Relaxed structures from a DFT study of an adatom of Ag on free-standing monolayer 1T-SnS2

They can include metastable forms and reference structures, such as a clean host or a free molecule. Learned potentials proposed many of the starting structures, and made any amorphous part.

A slab (AgS72Sn36, net moment 1 μB), relaxed in HSE06:
109
Lattice="21.9573 0 0 -10.9787 19.0156 0 0 0 19" pbc="T T F"
S 1.867 1.076 7.283
S 5.493 1.06 7.311
S 9.145 1.06 7.31
S 12.771 1.076 7.281
S 16.474 1.065 7.285
S 20.122 1.065 7.286
S 0.005 4.23 7.302
S 3.665 4.225 7.309
S 7.318 4.224 7.312
S 10.972 4.225 7.306
S 14.633 4.229 7.3
S 18.298 4.219 7.303
S -1.826 7.4 7.309
S 1.825 7.397 7.308
S 5.491 7.389 7.307
S 9.146 7.389 7.305
S 12.812 7.397 7.306
S 16.464 7.4 7.308
S 7.319 10.522 7.279
S -3.66 10.565 7.313
S -0.003 10.559 7.311
S 3.657 10.558 7.302
S 10.98 10.558 7.301
S 14.641 10.559 7.31
S -5.483 13.735 7.314
S -1.837 13.735 7.313
S 1.834 13.737 7.306
S 5.477 13.734 7.286
S 9.161 13.734 7.286
S 12.803 13.737 7.307
S -7.312 16.904 7.307
S -3.66 16.897 7.314
S -0.007 16.904 7.306
S 3.653 16.892 7.287
S 7.319 16.902 7.291
S 10.985 16.892 7.288
Sn 0.053 0.031 8.712
Sn 14.585 0.03 8.711
Sn 18.298 0.024 8.703
Sn -1.825 3.179 8.75
Sn 16.462 3.178 8.749
Sn 7.319 12.615 8.71
Sn 5.468 15.834 8.704
Sn 9.17 15.834 8.704
Sn 3.676 0 8.759
Sn 7.319 -0.001 8.768
Sn 10.962 0 8.757
Sn 1.838 3.182 8.755
Sn 5.492 3.171 8.766
Sn 9.146 3.171 8.765
Sn 12.799 3.182 8.753
Sn -3.66 6.34 8.757
Sn 0 6.342 8.758
Sn 3.659 6.338 8.763
Sn 7.319 6.334 8.763
Sn 10.979 6.338 8.76
Sn 14.638 6.342 8.756
Sn -5.489 9.508 8.762
Sn -1.831 9.508 8.763
Sn 1.826 9.505 8.759
Sn 5.482 9.493 8.753
Sn 9.156 9.493 8.752
Sn 12.811 9.505 8.757
Sn -7.317 12.675 8.761
Sn -3.66 12.676 8.766
Sn -0.002 12.675 8.762
Sn 3.654 12.667 8.751
Sn 10.984 12.667 8.751
Sn -9.138 15.846 8.754
Sn -5.486 15.844 8.764
Sn -1.833 15.844 8.764
Sn 1.819 15.846 8.753
S 0.006 2.127 10.199
S 3.658 2.113 10.209
S 7.319 2.118 10.218
S 10.981 2.113 10.207
S 14.632 2.128 10.197
S 18.297 2.102 10.19
S -1.825 5.275 10.209
S 1.826 5.28 10.212
S 5.493 5.28 10.216
S 9.145 5.28 10.215
S 12.812 5.28 10.209
S 16.462 5.275 10.207
S -3.66 8.453 10.213
S -0.001 8.451 10.213
S 3.66 8.455 10.212
S 7.319 8.453 10.205
S 10.979 8.455 10.209
S 14.638 8.45 10.211
S -5.487 11.617 10.216
S -1.832 11.618 10.216
S 1.839 11.618 10.211
S 5.48 11.607 10.197
S 9.158 11.607 10.197
S 12.799 11.617 10.21
S -7.323 14.797 10.214
S -3.66 14.788 10.218
S 0.003 14.797 10.213
S 3.67 14.795 10.192
S 7.319 14.815 10.203
S 10.968 14.794 10.193
S 5.512 17.946 10.203
S 9.126 17.946 10.203
S -9.134 17.958 10.202
S -5.493 17.957 10.217
S -1.826 17.957 10.216
S 1.815 17.958 10.2
Ag 7.319 16.902 11.721

A slab (AgS72Sn36, net moment 1 μB), relaxed in HSE06:
109
Lattice="21.9573 0 0 -10.9787 19.0156 0 0 0 19" pbc="T T F"
S 1.979 1.14 7.649
S 5.485 1.052 7.738
S 9.15 1.063 7.695
S 12.811 1.063 7.7
S 16.474 1.053 7.749
S 19.978 1.14 7.657
S 3.656 4.223 7.733
S 7.318 4.225 7.707
S 10.981 4.228 7.706
S 14.642 4.225 7.717
S 18.301 4.223 7.744
S -1.829 7.396 7.689
S 1.826 7.396 7.684
S 5.497 7.393 7.692
S 9.152 7.397 7.706
S 12.809 7.397 7.711
S 16.461 7.392 7.702
S -3.666 10.562 7.673
S -0.001 10.564 7.661
S 3.665 10.564 7.668
S 7.328 10.564 7.701
S 10.98 10.569 7.722
S 14.631 10.562 7.706
S -5.489 13.735 7.698
S -1.832 13.734 7.665
S 1.832 13.735 7.664
S 5.49 13.738 7.697
S 10.977 16.729 7.663
S -3.662 16.898 7.691
S 0.001 16.907 7.671
S 3.663 16.9 7.697
S -0.002 4.226 7.75
S 9.15 13.74 7.754
S 12.808 13.738 7.754
S -7.319 16.899 7.759
S 7.319 16.902 7.766
Sn 0.002 0.002 8.606
Sn 3.667 6.361 9.149
Sn -5.487 9.509 9.143
Sn -1.83 9.515 9.119
Sn 1.831 9.515 9.114
Sn 5.488 9.509 9.134
Sn -3.654 12.673 9.124
Sn 0 12.677 9.106
Sn 3.654 12.673 9.121
Sn -1.823 15.844 9.12
Sn 1.824 15.844 9.122
Sn 0 19.014 9.136
Sn -1.837 3.216 9.234
Sn 1.838 3.217 9.226
Sn 5.5 3.175 9.174
Sn 9.152 3.172 9.156
Sn 12.806 3.172 9.162
Sn 16.458 3.175 9.187
Sn 7.323 6.34 9.155
Sn 10.979 6.339 9.159
Sn 14.635 6.34 9.165
Sn -3.666 6.361 9.159
Sn 0 6.364 9.16
Sn 9.15 9.505 9.164
Sn 12.808 9.505 9.168
Sn -7.303 12.661 9.168
Sn 7.304 12.66 9.166
Sn 10.979 12.666 9.194
Sn -9.112 15.817 9.244
Sn -5.467 15.834 9.17
Sn 5.467 15.834 9.175
Sn 9.112 15.817 9.247
Sn -7.275 18.999 9.232
Sn -3.637 19.011 9.155
Sn 3.637 19.01 9.163
Sn 7.275 18.998 9.244
S 3.664 2.118 10.642
S 7.332 2.117 10.611
S 10.977 2.108 10.6
S 14.624 2.116 10.621
S 5.498 5.293 10.609
S 9.151 5.283 10.606
S 12.804 5.284 10.612
S 16.46 5.293 10.621
S -1.853 5.356 10.629
S 1.857 5.356 10.622
S 10.978 8.446 10.614
S -3.659 8.476 10.592
S 0.002 8.481 10.583
S 3.661 8.474 10.583
S 7.313 8.452 10.6
S 14.644 8.453 10.608
S -5.467 11.606 10.596
S -1.823 11.623 10.567
S 1.824 11.622 10.565
S 5.467 11.604 10.591
S 9.143 11.606 10.625
S 12.814 11.607 10.628
S -7.266 14.732 10.639
S 7.266 14.729 10.641
S -3.632 14.776 10.59
S 0 14.783 10.567
S 3.631 14.773 10.592
S -5.412 17.948 10.63
S -1.808 17.95 10.588
S 1.805 17.949 10.592
S 5.411 17.945 10.639
S 18.296 2.117 10.652
S 10.98 14.786 10.66
S 0.003 2.419 10.759
S -8.882 17.81 10.767
S 8.881 17.806 10.776
Ag -0.002 0 11.351

A slab (AgS72Sn36, charge -1), relaxed in r2SCAN+rVV10:
109
Lattice="21.931 0 0 -10.9655 18.9928 0 0 0 19" pbc="T T F"
S 2.068 1.195 7.712
S 19.863 1.194 7.715
S 10.966 16.605 7.713
S 9.149 1.064 7.828
S 12.785 1.064 7.829
S 7.312 4.222 7.843
S 10.967 4.219 7.839
S 14.621 4.222 7.845
S -1.818 7.396 7.818
S 1.82 7.396 7.818
S 5.496 7.391 7.829
S 9.137 7.388 7.839
S 12.796 7.388 7.839
S 16.438 7.391 7.83
S -3.657 10.55 7.805
S 7.313 10.54 7.829
S 14.62 10.539 7.829
S 0.001 10.551 7.8
S 3.66 10.55 7.806
S 10.967 10.551 7.844
S -5.469 13.719 7.816
S -1.827 13.717 7.799
S 1.829 13.718 7.799
S 5.471 13.72 7.818
S -3.649 16.871 7.816
S 0.001 16.887 7.804
S 3.652 16.871 7.817
S 5.491 1.055 7.863
S 16.443 1.055 7.866
S 0.001 4.229 7.863
S 3.659 4.228 7.864
S 18.274 4.227 7.866
S 9.135 13.712 7.865
S 12.798 13.711 7.864
S -7.302 16.879 7.861
S 7.304 16.879 7.864
Sn 0.001 0 8.606
Sn 10.967 0 9.286
Sn 5.488 3.169 9.323
Sn 9.139 3.167 9.308
Sn 12.793 3.167 9.308
Sn 16.444 3.168 9.326
Sn -3.66 6.347 9.302
Sn 0.001 6.347 9.304
Sn 3.662 6.347 9.301
Sn 7.313 6.331 9.308
Sn 10.967 6.332 9.305
Sn 14.62 6.331 9.309
Sn -5.481 9.497 9.286
Sn -1.827 9.5 9.269
Sn 1.829 9.5 9.269
Sn 5.483 9.497 9.286
Sn 9.14 9.496 9.308
Sn 12.793 9.496 9.308
Sn -7.298 12.65 9.3
Sn 7.3 12.65 9.301
Sn -3.652 12.661 9.268
Sn 0.001 12.663 9.26
Sn 3.654 12.661 9.269
Sn 10.966 12.657 9.325
Sn -5.468 15.82 9.302
Sn -1.824 15.827 9.268
Sn 1.826 15.827 9.269
Sn 5.47 15.82 9.304
Sn -3.638 18.99 9.3
Sn 3.64 18.99 9.302
Sn -1.829 3.193 9.353
Sn 1.831 3.193 9.352
Sn -9.115 15.812 9.351
Sn 9.117 15.812 9.354
Sn -7.285 18.982 9.351
Sn 7.287 18.982 9.355
S 0.001 8.468 10.748
S -1.825 11.609 10.732
S 1.826 11.608 10.732
S -3.631 14.76 10.747
S 0.001 14.771 10.732
S 3.633 14.76 10.749
S 3.661 2.113 10.797
S 7.327 2.123 10.779
S 10.966 2.107 10.766
S 14.606 2.123 10.781
S 18.272 2.114 10.8
S -1.847 5.339 10.778
S 1.85 5.339 10.777
S 5.502 5.283 10.78
S 9.141 5.278 10.772
S 12.791 5.278 10.772
S 16.431 5.284 10.782
S 7.308 8.444 10.766
S 10.966 8.439 10.772
S 14.625 8.444 10.767
S -3.658 8.467 10.752
S 3.66 8.467 10.752
S -5.462 11.591 10.752
S 5.464 11.591 10.752
S 9.141 11.588 10.781
S 12.792 11.588 10.781
S -7.265 14.724 10.776
S 7.267 14.723 10.778
S 10.967 14.768 10.798
S -5.417 17.925 10.776
S -1.803 17.929 10.751
S 1.804 17.929 10.752
S 5.418 17.925 10.778
S 0.002 2.443 10.925
S -8.849 17.772 10.923
S 8.849 17.77 10.927
Ag -0.001 -0.001 11.288

A slab (AgS72Sn36, charge -1, net moment 2 μB), relaxed in r2SCAN+rVV10:
109
Lattice="21.931 0 0 -10.9655 18.9928 0 0 0 19" pbc="T T F"
S 1.991 1.154 7.75
S 10.961 16.693 7.728
S 9.142 1.055 7.825
S 12.796 1.056 7.833
S 19.937 1.151 7.768
S 7.306 4.229 7.839
S 10.97 4.229 7.834
S 14.626 4.225 7.848
S -1.822 7.38 7.837
S 1.821 7.383 7.836
S 5.487 7.376 7.832
S 9.138 7.378 7.832
S 12.795 7.374 7.832
S 16.445 7.374 7.833
S -3.658 10.554 7.803
S 0.002 10.557 7.808
S 3.656 10.557 7.811
S 7.314 10.554 7.825
S 10.963 10.56 7.83
S 14.619 10.551 7.816
S -5.477 13.711 7.809
S -1.825 13.711 7.799
S 1.829 13.71 7.807
S 5.477 13.715 7.827
S 12.793 13.712 7.849
S -3.651 16.888 7.812
S 0.002 16.896 7.805
S 3.657 16.888 7.83
S 5.479 1.049 7.863
S 16.455 1.044 7.884
S -0.004 4.231 7.899
S 3.647 4.229 7.876
S 18.287 4.224 7.887
S 9.133 13.712 7.86
S -7.308 16.893 7.859
S 7.302 16.894 7.883
Sn -10.961 18.982 8.609
Sn 10.966 -0.001 9.287
Sn 5.493 3.171 9.326
Sn 9.141 3.168 9.304
Sn 12.791 3.167 9.311
Sn 16.439 3.17 9.341
Sn 7.315 6.331 9.306
Sn 10.966 6.33 9.301
Sn 14.617 6.331 9.309
Sn -3.663 6.353 9.317
Sn 0 6.359 9.331
Sn 3.664 6.354 9.313
Sn -5.482 9.497 9.283
Sn -1.829 9.505 9.28
Sn 1.829 9.505 9.283
Sn 5.482 9.497 9.289
Sn 9.14 9.492 9.3
Sn 12.792 9.492 9.297
Sn -7.295 12.643 9.288
Sn 7.295 12.642 9.302
Sn 10.965 12.649 9.312
Sn -3.65 12.658 9.266
Sn 0 12.663 9.267
Sn 3.649 12.658 9.28
Sn -5.459 15.814 9.298
Sn -1.821 15.825 9.268
Sn 1.82 15.825 9.278
Sn 5.458 15.814 9.321
Sn -3.632 18.988 9.298
Sn 3.632 18.988 9.316
Sn -1.831 3.215 9.404
Sn 1.833 3.217 9.394
Sn -9.097 15.795 9.352
Sn 9.095 15.794 9.37
Sn -7.264 18.972 9.365
Sn 7.265 18.97 9.392
S -5.467 11.599 10.747
S -1.826 11.619 10.74
S 1.822 11.616 10.745
S -3.631 14.75 10.748
S -0.005 14.76 10.741
S 3.657 2.094 10.806
S 7.322 2.101 10.778
S 10.965 2.096 10.768
S 14.604 2.103 10.792
S 18.28 2.097 10.824
S 5.495 5.289 10.783
S 9.142 5.285 10.771
S 12.789 5.284 10.774
S 16.438 5.295 10.791
S -1.854 5.358 10.811
S 1.857 5.357 10.807
S 7.311 8.435 10.766
S 10.965 8.43 10.768
S 14.625 8.438 10.764
S -3.663 8.463 10.763
S 0.001 8.468 10.769
S 3.66 8.459 10.765
S 5.466 11.597 10.759
S 9.138 11.6 10.772
S 12.797 11.604 10.766
S -7.264 14.708 10.775
S 3.63 14.748 10.764
S 7.263 14.703 10.793
S 10.971 14.766 10.788
S -5.409 17.928 10.782
S -1.808 17.934 10.752
S 1.802 17.935 10.762
S 5.406 17.926 10.805
S -8.878 17.785 10.904
S 8.873 17.777 10.932
S 0.004 2.435 10.965
Ag -0.007 0.019 11.272

A slab (AgS72Sn36, charge -1), relaxed in HSE06:
109
Lattice="21.9573 0 0 -10.9787 19.0156 0 0 0 19" pbc="T T F"
S 2.087 1.203 7.632
S 19.87 1.207 7.62
S 10.981 16.605 7.619
S 9.155 1.06 7.733
S 12.798 1.061 7.729
S 7.319 4.226 7.747
S 10.976 4.223 7.737
S 14.633 4.227 7.738
S -1.823 7.404 7.716
S 1.823 7.403 7.719
S 5.497 7.398 7.731
S 9.146 7.393 7.737
S 12.807 7.394 7.733
S 16.458 7.4 7.725
S -3.662 10.564 7.702
S 0 10.566 7.697
S 3.661 10.563 7.704
S 7.318 10.553 7.727
S 10.977 10.559 7.737
S 14.638 10.554 7.725
S -5.478 13.735 7.717
S -1.829 13.733 7.698
S 1.828 13.733 7.696
S 5.477 13.734 7.715
S -3.656 16.894 7.721
S -0.001 16.906 7.705
S 3.655 16.892 7.716
S 5.507 1.055 7.773
S 16.446 1.055 7.759
S 0.001 4.234 7.763
S 3.669 4.241 7.77
S 18.288 4.244 7.76
S 9.137 13.714 7.758
S 12.82 13.716 7.761
S -7.311 16.902 7.766
S 7.311 16.899 7.756
Sn -0.001 -0.001 8.606
Sn -1.83 9.51 9.15
Sn 0 12.677 9.141
Sn 10.978 -0.002 9.172
Sn 18.281 -0.002 9.223
Sn -1.838 3.187 9.229
Sn 1.834 3.186 9.237
Sn 5.493 3.171 9.215
Sn 9.148 3.169 9.193
Sn 12.807 3.169 9.189
Sn 16.462 3.172 9.201
Sn -0.001 6.347 9.19
Sn 7.319 6.338 9.193
Sn 10.978 6.338 9.184
Sn 14.636 6.338 9.186
Sn -3.666 6.354 9.181
Sn 3.664 6.353 9.188
Sn -5.489 9.508 9.166
Sn 1.829 9.51 9.152
Sn 5.488 9.508 9.169
Sn 9.148 9.506 9.189
Sn 12.807 9.506 9.185
Sn -7.309 12.664 9.182
Sn -3.658 12.676 9.152
Sn 3.658 12.677 9.151
Sn 7.309 12.665 9.181
Sn 10.978 12.67 9.201
Sn -9.138 15.831 9.23
Sn -5.483 15.841 9.191
Sn -1.829 15.845 9.153
Sn 1.829 15.845 9.151
Sn 5.483 15.842 9.186
Sn 9.139 15.832 9.221
Sn -7.303 19.012 9.241
Sn -3.645 19.012 9.191
Sn 3.644 19.012 9.183
S 10.979 2.11 10.635
S 14.619 2.124 10.645
S -1.859 5.343 10.641
S 1.855 5.344 10.646
S 9.156 5.286 10.639
S 12.802 5.286 10.635
S 16.448 5.293 10.643
S 10.979 8.444 10.635
S -3.664 8.474 10.616
S -0.001 8.477 10.616
S 3.663 8.476 10.62
S 7.317 8.454 10.634
S 14.639 8.452 10.629
S -5.472 11.604 10.617
S -1.826 11.622 10.597
S 1.826 11.623 10.598
S 5.472 11.606 10.618
S 9.149 11.598 10.644
S 12.808 11.597 10.643
S -7.282 14.734 10.642
S 7.283 14.739 10.637
S -3.638 14.776 10.617
S 0.001 14.785 10.598
S 3.639 14.778 10.614
S -5.423 17.949 10.65
S -1.807 17.95 10.623
S 1.809 17.95 10.619
S 5.427 17.953 10.639
S 3.675 2.124 10.68
S 7.34 2.124 10.654
S 18.276 2.123 10.666
S 5.508 5.295 10.652
S 10.976 14.766 10.666
S -0.005 2.454 10.795
S -8.857 17.784 10.797
S 8.863 17.793 10.778
Ag 0.005 0.004 11.381

A slab (AgS72Sn36, charge -2, net moment 1 μB), relaxed in r2SCAN+rVV10:
109
Lattice="21.931 0 0 -10.9655 18.9928 0 0 0 19" pbc="T T F"
S 2.056 1.191 7.71
S 19.875 1.187 7.705
S 10.962 16.617 7.703
S 5.487 1.046 7.845
S 9.145 1.065 7.801
S 12.792 1.055 7.803
S 16.444 1.054 7.849
S 3.647 4.231 7.849
S 7.32 4.226 7.819
S 10.959 4.228 7.814
S 14.632 4.225 7.82
S 18.271 4.229 7.848
S -1.819 7.393 7.795
S 1.825 7.385 7.794
S 5.493 7.391 7.807
S 9.142 7.378 7.816
S 12.793 7.388 7.816
S 16.441 7.378 7.803
S 7.308 10.548 7.809
S 14.609 10.547 7.803
S -3.65 10.552 7.772
S -0.006 10.557 7.766
S 3.672 10.553 7.777
S 10.975 10.556 7.823
S -5.475 13.721 7.79
S -1.825 13.709 7.763
S 1.83 13.719 7.769
S 5.48 13.713 7.796
S 12.798 13.707 7.846
S -7.302 16.886 7.847
S -3.66 16.88 7.787
S 0.011 16.893 7.772
S 3.65 16.88 7.794
S 7.315 16.884 7.848
S 0.008 4.227 7.854
S 9.132 13.714 7.851
Sn 21.927 -0.001 8.62
Sn -1.827 9.501 9.24
Sn 1.83 9.502 9.242
Sn -3.652 12.661 9.237
Sn 0.001 12.663 9.228
Sn 3.654 12.661 9.244
Sn -1.823 15.827 9.236
Sn 1.826 15.827 9.241
Sn 10.967 0 9.258
Sn -1.829 3.196 9.349
Sn 5.489 3.171 9.305
Sn 9.139 3.168 9.284
Sn 12.793 3.168 9.287
Sn 16.443 3.169 9.307
Sn -3.66 6.348 9.28
Sn 0.003 6.349 9.288
Sn 3.663 6.348 9.282
Sn 7.314 6.332 9.287
Sn 10.966 6.331 9.285
Sn 14.619 6.331 9.286
Sn -5.482 9.497 9.258
Sn 5.484 9.497 9.264
Sn 9.14 9.496 9.291
Sn 12.792 9.495 9.287
Sn -7.3 12.649 9.278
Sn 7.3 12.649 9.286
Sn 10.965 12.657 9.31
Sn -9.115 15.812 9.342
Sn -5.469 15.821 9.28
Sn 5.471 15.819 9.289
Sn 9.115 15.812 9.341
Sn -7.286 18.984 9.346
Sn -3.638 18.991 9.275
Sn 3.64 18.99 9.283
Sn 7.287 18.982 9.343
Sn 1.83 3.194 9.351
S 10.956 2.1 10.744
S 7.296 8.441 10.75
S 14.618 8.442 10.745
S -3.651 8.465 10.727
S -0.009 8.471 10.726
S 3.666 8.463 10.731
S -5.462 11.6 10.726
S -1.823 11.61 10.701
S 1.82 11.62 10.706
S 5.463 11.59 10.733
S -3.638 14.754 10.72
S 0.007 14.762 10.702
S 3.62 14.755 10.728
S -1.806 17.936 10.724
S 1.803 17.928 10.728
S 3.656 2.112 10.791
S 7.335 2.114 10.759
S 14.612 2.115 10.764
S 18.264 2.112 10.789
S 1.854 5.345 10.766
S 5.498 5.295 10.764
S 9.143 5.276 10.752
S 12.788 5.288 10.754
S 16.433 5.286 10.762
S -1.852 5.352 10.765
S 10.976 8.431 10.756
S 9.136 11.596 10.769
S 12.795 11.587 10.762
S -7.258 14.717 10.759
S 7.273 14.716 10.767
S 10.96 14.764 10.789
S -5.412 17.924 10.758
S 5.415 17.933 10.766
S 0.003 2.459 10.937
S -8.845 17.77 10.926
S 8.858 17.774 10.914
Ag 0.013 0.019 11.297

A slab (AgS72Sn36, charge -2, net moment 1 μB), relaxed in r2SCAN+rVV10:
109
Lattice="21.931 0 0 -10.9655 18.9928 0 0 0 19" pbc="T T F"
S 2.065 1.191 7.712
S 19.868 1.194 7.721
S 10.969 16.612 7.708
S 9.145 1.053 7.83
S 12.786 1.062 7.83
S 7.302 4.227 7.842
S 10.974 4.227 7.836
S 14.613 4.226 7.841
S -1.821 7.388 7.823
S 1.821 7.396 7.825
S 5.491 7.381 7.83
S 9.137 7.387 7.837
S 12.793 7.377 7.834
S 16.442 7.391 7.83
S 7.32 10.547 7.827
S 14.629 10.548 7.827
S -3.665 10.555 7.809
S 0.009 10.559 7.807
S 3.65 10.554 7.809
S 10.957 10.556 7.837
S -5.471 13.711 7.819
S -1.825 13.717 7.808
S 1.826 13.708 7.806
S 5.471 13.72 7.82
S -3.643 16.879 7.821
S -0.008 16.892 7.809
S 3.657 16.878 7.82
S 16.442 1.045 7.866
S 5.492 1.054 7.867
S -0.006 4.23 7.871
S 3.663 4.233 7.867
S 18.284 4.233 7.869
S 9.132 13.705 7.86
S 12.802 13.712 7.861
S -7.309 16.884 7.861
S 7.299 16.885 7.865
Sn -10.959 18.991 8.614
Sn 10.966 0.001 9.291
Sn 14.605 -0.002 9.304
Sn 5.489 3.168 9.327
Sn 9.14 3.168 9.31
Sn 12.793 3.168 9.308
Sn 16.444 3.17 9.326
Sn -3.66 6.348 9.306
Sn 0 6.347 9.314
Sn 3.662 6.347 9.307
Sn 7.313 6.331 9.31
Sn 10.967 6.332 9.304
Sn 14.62 6.332 9.308
Sn -5.481 9.497 9.289
Sn -1.827 9.501 9.278
Sn 1.829 9.5 9.278
Sn 5.484 9.497 9.289
Sn 9.141 9.496 9.306
Sn 12.794 9.496 9.306
Sn -7.298 12.65 9.302
Sn 7.301 12.649 9.301
Sn -3.652 12.661 9.277
Sn 0.001 12.663 9.272
Sn 3.654 12.661 9.276
Sn 10.968 12.657 9.32
Sn -5.468 15.82 9.309
Sn -1.824 15.827 9.278
Sn 1.825 15.827 9.276
Sn 5.47 15.821 9.308
Sn -3.637 18.99 9.306
Sn -1.829 3.192 9.364
Sn 1.831 3.193 9.36
Sn -9.113 15.812 9.35
Sn 9.117 15.812 9.353
Sn -7.284 18.981 9.354
Sn 7.288 18.983 9.361
S -1.821 11.618 10.745
S 1.827 11.609 10.743
S -0.005 14.764 10.744
S 3.667 2.109 10.803
S 7.32 2.115 10.786
S 10.976 2.102 10.772
S 14.599 2.115 10.785
S 18.278 2.109 10.808
S -1.851 5.339 10.787
S 1.853 5.345 10.787
S 5.501 5.284 10.785
S 9.145 5.289 10.776
S 12.79 5.279 10.773
S 16.434 5.294 10.786
S 7.318 8.44 10.77
S 10.959 8.432 10.773
S 14.634 8.44 10.77
S -3.666 8.46 10.76
S 0.01 8.465 10.761
S 3.655 8.461 10.761
S -5.466 11.591 10.757
S 5.468 11.601 10.758
S 9.141 11.589 10.779
S 12.795 11.598 10.781
S -7.274 14.717 10.782
S 7.264 14.718 10.78
S -3.623 14.755 10.759
S 3.643 14.755 10.757
S 10.973 14.765 10.797
S -5.416 17.935 10.784
S -1.804 17.932 10.759
S 1.808 17.939 10.759
S 5.417 17.927 10.783
S 0 2.447 10.943
S -8.854 17.773 10.925
S 8.846 17.769 10.939
Ag 21.921 0.005 11.292

A slab (AgS72Sn36, net moment 1 μB), relaxed in HSE06:
109
Lattice="21.9573 0 0 -10.9787 19.0156 0 0 0 19" pbc="T T F"
S 1.956 1.13 7.311
S 20.004 1.131 7.306
S 10.98 16.759 7.306
S 5.516 1.067 7.4
S 9.158 1.059 7.413
S 12.799 1.059 7.411
S 16.441 1.068 7.395
S 0.001 4.23 7.412
S 3.681 4.245 7.401
S 7.331 4.234 7.408
S 10.979 4.227 7.413
S 14.627 4.235 7.407
S 18.277 4.246 7.399
S -1.825 7.404 7.414
S 1.826 7.404 7.414
S 5.495 7.403 7.414
S 9.149 7.396 7.413
S 12.809 7.396 7.413
S 16.463 7.404 7.414
S -3.658 10.566 7.418
S 0 10.567 7.419
S 3.658 10.565 7.416
S 7.316 10.556 7.411
S 10.98 10.551 7.407
S 14.643 10.557 7.414
S -5.48 13.734 7.413
S -1.828 13.733 7.419
S 1.828 13.733 7.417
S 5.48 13.733 7.409
S 9.145 13.705 7.395
S 12.815 13.706 7.398
S -7.315 16.903 7.411
S -3.654 16.897 7.413
S 0 16.903 7.415
S 3.654 16.896 7.408
S 7.317 16.902 7.405
Sn 0 0.001 8.547
Sn 3.69 0.018 8.834
Sn 18.268 0.019 8.826
Sn 1.86 3.188 8.834
Sn 20.099 3.188 8.832
Sn 9.149 15.813 8.826
Sn 12.809 15.813 8.831
Sn 7.332 0.001 8.862
Sn 10.979 0 8.865
Sn 14.626 0.001 8.858
Sn 5.508 3.181 8.855
Sn 9.154 3.172 8.865
Sn 12.804 3.172 8.864
Sn 16.451 3.181 8.852
Sn 0 6.345 8.866
Sn 7.323 6.343 8.866
Sn 10.979 6.34 8.865
Sn 14.635 6.343 8.865
Sn -3.665 6.351 8.862
Sn 3.666 6.35 8.863
Sn -5.488 9.509 8.867
Sn -1.829 9.511 8.868
Sn 1.83 9.511 8.867
Sn 5.489 9.509 8.865
Sn 9.148 9.504 8.864
Sn 12.81 9.504 8.865
Sn -7.312 12.668 8.861
Sn -3.657 12.678 8.867
Sn 0.001 12.678 8.87
Sn 3.658 12.678 8.864
Sn 7.313 12.668 8.858
Sn 10.979 12.657 8.852
Sn -5.484 15.845 8.865
Sn -1.828 15.846 8.866
Sn 1.829 15.846 8.864
Sn 5.485 15.845 8.859
S 3.666 2.117 10.297
S 7.324 2.121 10.314
S 10.98 2.114 10.317
S 14.634 2.121 10.311
S 18.292 2.116 10.292
S 0 2.188 10.285
S -1.838 5.284 10.304
S 1.839 5.285 10.305
S 5.499 5.283 10.314
S 9.151 5.284 10.316
S 12.808 5.284 10.315
S 16.459 5.283 10.313
S -3.661 8.457 10.319
S 0.001 8.453 10.32
S 3.663 8.457 10.318
S 7.32 8.453 10.317
S 10.979 8.451 10.315
S 14.638 8.452 10.318
S -5.487 11.618 10.318
S -1.83 11.622 10.321
S 1.832 11.622 10.319
S 5.488 11.619 10.315
S 9.153 11.615 10.311
S 12.804 11.614 10.312
S -7.322 14.783 10.303
S -3.658 14.791 10.319
S 0.001 14.793 10.319
S 3.66 14.791 10.315
S 7.323 14.784 10.298
S 10.978 14.785 10.291
S -9.084 17.922 10.284
S 9.08 17.92 10.28
S -5.483 17.967 10.304
S -1.824 17.961 10.317
S 1.826 17.96 10.315
S 5.485 17.967 10.298
Ag 10.973 19.012 11.694
